Relaxed structures: P21/m TiS3(10-1) on P42/mnm SnO2(110)

2 cells of TiS3(10-1) on 3 of SnO2(110), with [010] along [1-10]; the film is strained by +0.7% and −1.2% in the plane and +0.6% along its normal. The learned potential PET-MAD placed the film on the substrate, for up to three pairs of terminations. DFT then relaxed up to 6 Å on each side of the interface, with the rest of the substrate held and the rest of the film rigid, and the same atoms of each slab alone.

The interface (72 O, 60 S, 36 Sn and 20 Ti atoms), relaxed in r2SCAN+rVV10:
188
Lattice="0 6.7203 0 -9.6145 0 0 0 0 56" pbc="T T F"
O -6.411 0 6.87
O -3.206 0 6.87
O -0.001 0 6.87
O -8.012 2.111 8.043
O -4.807 2.111 8.043
O -1.602 2.111 8.043
O -8.013 4.6 8.041
O -4.808 4.6 8.041
O -1.603 4.6 8.041
Sn -8.012 6.716 8.036
Sn -4.808 6.716 8.036
Sn -1.603 6.716 8.036
Sn -6.411 3.356 8.306
Sn -3.206 3.356 8.306
Sn -0.001 3.356 8.306
O -9.613 6.716 9.483
O -6.408 6.716 9.483
O -3.203 6.716 9.483
O -6.41 3.359 10.299
O -3.205 3.359 10.299
O -0.001 3.359 10.299
Sn -6.41 6.718 11.53
Sn -3.205 6.718 11.53
Sn 0 6.718 11.53
O -8.012 1.313 11.576
O -4.807 1.313 11.576
O -1.602 1.313 11.576
Sn -8.012 3.358 11.619
Sn -4.808 3.358 11.619
Sn -1.603 3.358 11.619
O -8.012 5.403 11.578
O -4.807 5.403 11.578
O -1.603 5.403 11.578
O -6.41 3.36 12.876
O -3.205 3.36 12.876
O 0 3.36 12.876
O -6.41 0 13.623
O -3.205 0 13.623
O 0 0 13.623
Sn -8.012 0 14.93
Sn -4.807 0 14.93
Sn -1.602 0 14.93
O -8.012 2.054 14.93
O -4.807 2.054 14.93
O -1.602 2.054 14.93
Sn -6.41 3.36 14.93
Sn -3.205 3.36 14.93
Sn 0 3.36 14.93
O -8.012 4.666 14.93
O -4.807 4.666 14.93
O -1.602 4.666 14.93
O -6.41 0 16.236
O -3.205 0 16.236
O 0 0 16.236
O -6.41 3.36 16.984
O -3.205 3.36 16.984
O 0 3.36 16.984
Sn -6.41 0 18.29
Sn -3.205 0 18.29
Sn 0 0 18.29
O -8.012 1.306 18.29
O -4.807 1.306 18.29
O -1.602 1.306 18.29
Sn -8.012 3.36 18.29
Sn -4.807 3.36 18.29
Sn -1.602 3.36 18.29
O -8.012 5.414 18.29
O -4.807 5.414 18.29
O -1.602 5.414 18.29
O -6.41 3.36 19.596
O -3.205 3.36 19.596
O 0 3.36 19.596
O -6.41 0 20.344
O -3.205 0 20.344
O 0 0 20.344
Sn -8.012 0.001 21.603
Sn -4.808 0 21.608
Sn -1.602 0.001 21.613
O -4.809 2.044 21.64
O -4.809 4.677 21.64
O -8.018 2.047 21.653
O -1.595 2.047 21.657
Sn -6.41 3.361 21.67
Sn -3.205 3.361 21.682
Sn 0 3.361 21.694
O -8.018 4.674 21.652
O -1.595 4.675 21.656
O -9.601 0.001 22.927
O -6.416 0.001 22.935
O -3.212 0.001 22.926
O -6.418 3.362 23.704
O -3.206 3.362 23.717
O -9.607 3.362 23.774
Sn -6.406 0.002 24.929
Sn -3.202 0.002 24.922
Sn -0.005 0.002 24.918
O -4.808 1.256 25.141
O -1.598 1.267 25.053
Sn -8.003 3.362 25.147
Sn -4.819 3.362 25.112
O -4.808 5.468 25.142
O -1.598 5.457 25.054
O -8.016 1.255 25.171
Sn -1.601 3.362 25.177
O -8.016 5.469 25.172
O -6.408 3.362 26.31
O -3.226 3.362 26.3
O -9.594 3.362 26.416
S -1.606 1.618 28.228
S -1.606 5.106 28.228
S -7.901 1.631 28.357
S -7.9 5.09 28.36
S -4.289 0 28.553
S -4.297 3.361 28.582
Ti -0.029 3.361 28.76
Ti -0.071 0.001 29.069
Ti -3.371 1.689 30.124
Ti -3.371 5.036 30.124
S -8.488 1.739 30.313
S -8.49 4.984 30.314
S -5.193 0.007 30.382
S -5.154 3.366 30.442
S -1.729 3.362 30.829
S -1.755 0.002 30.923
S -3.566 1.681 32.774
S -3.566 5.037 32.774
S -6.345 3.312 33.147
S -6.345 6.673 33.147
S -0.153 1.69 33.169
S -0.153 5.05 33.169
Ti -1.935 0.001 33.489
Ti -1.935 3.361 33.489
Ti -5.378 1.652 34.689
Ti -5.378 5.012 34.689
S -0.97 1.701 35.029
S -7.163 3.323 35.008
S -0.97 5.061 35.029
S -7.163 6.683 35.008
S -3.76 3.345 35.417
S -3.76 6.706 35.417
S -5.579 1.665 37.351
S -5.579 5.026 37.351
S -8.371 3.312 37.738
S -8.371 6.673 37.738
S -2.179 1.69 37.759
S -2.179 5.05 37.759
Ti -3.961 0.001 38.079
Ti -3.961 3.361 38.079
Ti -7.404 1.652 39.279
Ti -7.404 5.012 39.279
S -2.996 1.701 39.62
S -9.189 3.323 39.598
S -2.996 5.061 39.62
S -9.189 6.683 39.598
S -5.786 3.345 40.007
S -5.786 6.706 40.007
S -7.605 1.665 41.941
S -7.605 5.026 41.941
S -4.205 1.69 42.35
S -0.782 3.312 42.328
S -4.205 5.05 42.35
S -0.782 6.673 42.328
Ti -5.987 0.001 42.669
Ti -5.987 3.361 42.669
Ti -9.43 1.652 43.87
Ti -9.43 5.012 43.87
S -5.022 1.701 44.21
S -1.6 3.323 44.188
S -5.022 5.061 44.21
S -1.6 6.683 44.188
S -7.812 3.345 44.597
S -7.812 6.706 44.597
S -0.016 1.657 46.457
S -0.016 5.017 46.457
S -2.94 3.338 46.93
S -2.94 6.698 46.93
S -6.255 1.656 46.992
S -6.255 5.017 46.992
Ti -8.046 3.338 47.271
Ti -8.046 6.698 47.271
Ti -1.714 1.655 48.272
Ti -1.714 5.015 48.272
S -7.132 1.658 48.834
S -7.132 5.019 48.834
S -3.441 3.332 48.924
S -3.441 6.692 48.924
S -0.251 3.335 49.143
S -0.251 6.695 49.143

The strained slab of P21/m TiS3(10-1) alone (60 S and 20 Ti atoms), relaxed in r2SCAN+rVV10:
80
Lattice="0 6.7203 0 -9.6145 0 0 0 0 34.56" pbc="T T F"
S -1.513 1.682 6.796
S -1.512 5.042 6.795
S -7.924 1.679 7.01
S -7.923 5.039 7.012
S -4.223 0.001 7.119
S -4.223 3.361 7.119
Ti -0.047 0 7.663
Ti -0.047 3.36 7.663
Ti -3.323 1.683 8.689
Ti -3.323 5.043 8.689
S -5.119 0.005 8.952
S -8.41 1.682 9
S -5.119 3.366 8.952
S -8.411 5.043 9.002
S -1.723 0.002 9.505
S -1.723 3.362 9.505
S -3.557 1.681 11.365
S -3.557 5.041 11.365
S -6.331 3.315 11.747
S -6.331 6.675 11.747
S -0.14 1.693 11.768
S -0.14 5.053 11.768
Ti -1.922 0.004 12.088
Ti -1.922 3.364 12.088
Ti -5.365 1.655 13.288
Ti -5.365 5.015 13.288
S -0.956 1.704 13.628
S -7.149 3.326 13.607
S -0.956 5.064 13.628
S -7.149 6.686 13.607
S -3.746 3.348 14.016
S -3.746 6.708 14.016
S -5.566 1.668 15.95
S -5.566 5.028 15.95
S -8.357 3.315 16.337
S -8.357 6.675 16.337
S -2.166 1.693 16.359
S -2.166 5.053 16.359
Ti -3.948 0.004 16.678
Ti -3.948 3.364 16.678
Ti -7.391 1.655 17.879
Ti -7.391 5.015 17.879
S -2.982 1.704 18.219
S -9.175 3.326 18.198
S -2.982 5.064 18.219
S -9.175 6.686 18.198
S -5.772 3.348 18.606
S -5.772 6.708 18.606
S -7.591 1.668 20.541
S -7.591 5.028 20.541
S -4.192 1.693 20.949
S -0.769 3.315 20.927
S -4.192 5.053 20.949
S -0.769 6.675 20.927
Ti -5.973 0.004 21.268
Ti -5.973 3.364 21.268
Ti -9.417 1.655 22.469
Ti -9.417 5.015 22.469
S -5.008 1.704 22.809
S -1.587 3.326 22.788
S -5.008 5.064 22.809
S -1.587 6.686 22.788
S -7.798 3.348 23.196
S -7.798 6.708 23.196
S -0.002 1.66 25.056
S -0.002 5.02 25.056
S -2.927 3.341 25.53
S -2.927 6.701 25.53
S -6.241 1.659 25.592
S -6.241 5.019 25.592
Ti -8.033 3.341 25.87
Ti -8.033 6.701 25.87
Ti -1.7 1.658 26.871
Ti -1.7 5.018 26.871
S -7.118 1.661 27.433
S -7.118 5.021 27.433
S -3.427 3.335 27.523
S -3.427 6.695 27.523
S -0.238 3.338 27.743
S -0.238 6.698 27.743
